Relaxed surfaces of Co2Sn3Te3 (R-3)

Miller indices refer to the conventional cell with roughly a = 12.9 Å, c = 15.7 Å. A slab's termination, or an adsorbate's site, needn't be the most stable one. Unless it was free, the lattice is the bulk crystal's, which may come from another functional.

A (10-11) slab (8 Co, 12 Sn and 12 Te atoms), relaxed in RPBE:
32
Lattice="9.281 0 0 -0.0152 9.281 0 0 0 23.5403" pbc="T T F"
Te 7.928 6.09 7.163
Sn 8.085 3.146 7.372
Te 4.694 7.783 8.384
Te 1.435 0.017 8.63
Sn 4.681 1.561 8.835
Sn 7.79 9.276 9.184
Co 2.309 2.231 9.44
Co 6.893 6.946 9.447
Co 2.48 7.105 9.426
Co 6.979 2.328 9.615
Sn 0.074 6.245 9.745
Sn 3.146 4.646 9.964
Te 0.082 3.21 10.161
Te 6.096 4.651 10.365
Te 3.134 7.817 11.701
Te 6.071 1.403 11.839
Sn 2.953 1.539 11.752
Sn 6.252 7.681 11.788
Te 3.109 4.569 13.175
Te 9.123 6.01 13.38
Sn 6.058 4.574 13.576
Sn 9.131 2.975 13.796
Co 2.226 6.892 13.925
Co 6.725 2.115 14.115
Co 2.312 2.274 14.093
Co 6.896 6.989 14.1
Sn 1.4 9.225 14.356
Sn 4.524 7.659 14.706
Te 7.77 9.203 14.911
Te 4.511 1.437 15.156
Sn 1.12 6.074 16.168
Te 1.277 3.13 16.377

A (10-11) slab with H added as an adsorbate (8 Co, 1 H, 12 Sn and 12 Te atoms), relaxed in RPBE with the first 18 atoms held:
33
Lattice="9.281 0 0 -0.0152 9.281 0 0 0 23.5403" pbc="T T F"
Te 7.928 6.09 5.913
Sn 8.085 3.146 6.122
Te 4.694 7.783 7.134
Te 1.435 0.017 7.38
Sn 4.681 1.561 7.585
Sn 7.79 9.276 7.934
Co 2.309 2.231 8.19
Co 6.893 6.946 8.197
Co 2.48 7.105 8.176
Co 6.979 2.328 8.365
Sn 0.074 6.245 8.495
Sn 3.146 4.646 8.714
Te 0.082 3.21 8.911
Te 6.096 4.651 9.115
Sn 2.953 1.539 10.502
Sn 6.252 7.681 10.538
Te 3.134 7.817 10.451
Te 6.071 1.403 10.589
Te 3.1 4.574 11.916
Te 9.111 6.021 12.171
Sn 6.049 4.596 12.358
Sn 9.12 2.977 12.586
Co 2.226 6.908 12.662
Co 6.736 2.191 12.915
Co 2.299 2.286 12.853
Co 6.888 7.017 12.852
Sn 1.385 9.236 13.118
Sn 4.52 7.741 13.442
Te 7.754 9.216 13.702
Te 4.493 1.436 14.003
H 7.053 2.848 14.224
Sn 1.206 6.067 14.935
Te 1.386 3.159 15.153

A (10-11) slab with H added as an adsorbate (8 Co, 1 H, 12 Sn and 12 Te atoms), relaxed in RPBE with the first 18 atoms held:
33
Lattice="9.281 0 0 -0.0152 9.281 0 0 0 23.5403" pbc="T T F"
Te 7.928 6.09 5.913
Sn 8.085 3.146 6.122
Te 4.694 7.783 7.134
Te 1.435 0.017 7.38
Sn 4.681 1.561 7.585
Sn 7.79 9.276 7.934
Co 2.309 2.231 8.19
Co 6.893 6.946 8.197
Co 2.48 7.105 8.176
Co 6.979 2.328 8.365
Sn 0.074 6.245 8.495
Sn 3.146 4.646 8.714
Te 0.082 3.21 8.911
Te 6.096 4.651 9.115
Sn 2.953 1.539 10.502
Sn 6.252 7.681 10.538
Te 3.134 7.817 10.451
Te 6.071 1.403 10.589
Te 3.136 4.565 11.902
Te 9.128 6.038 12.097
Sn 6.082 4.58 12.328
Sn 9.145 2.975 12.46
Co 2.267 6.906 12.704
Co 6.916 6.998 12.845
Co 6.75 2.128 12.857
Co 2.305 2.295 12.854
Sn 1.414 9.235 13.103
Sn 4.576 7.742 13.424
Te 7.793 9.221 13.652
Te 4.535 1.453 13.919
Sn 1.334 5.902 14.779
Te 1.293 3.102 15.153
H 0.27 6.521 16.037
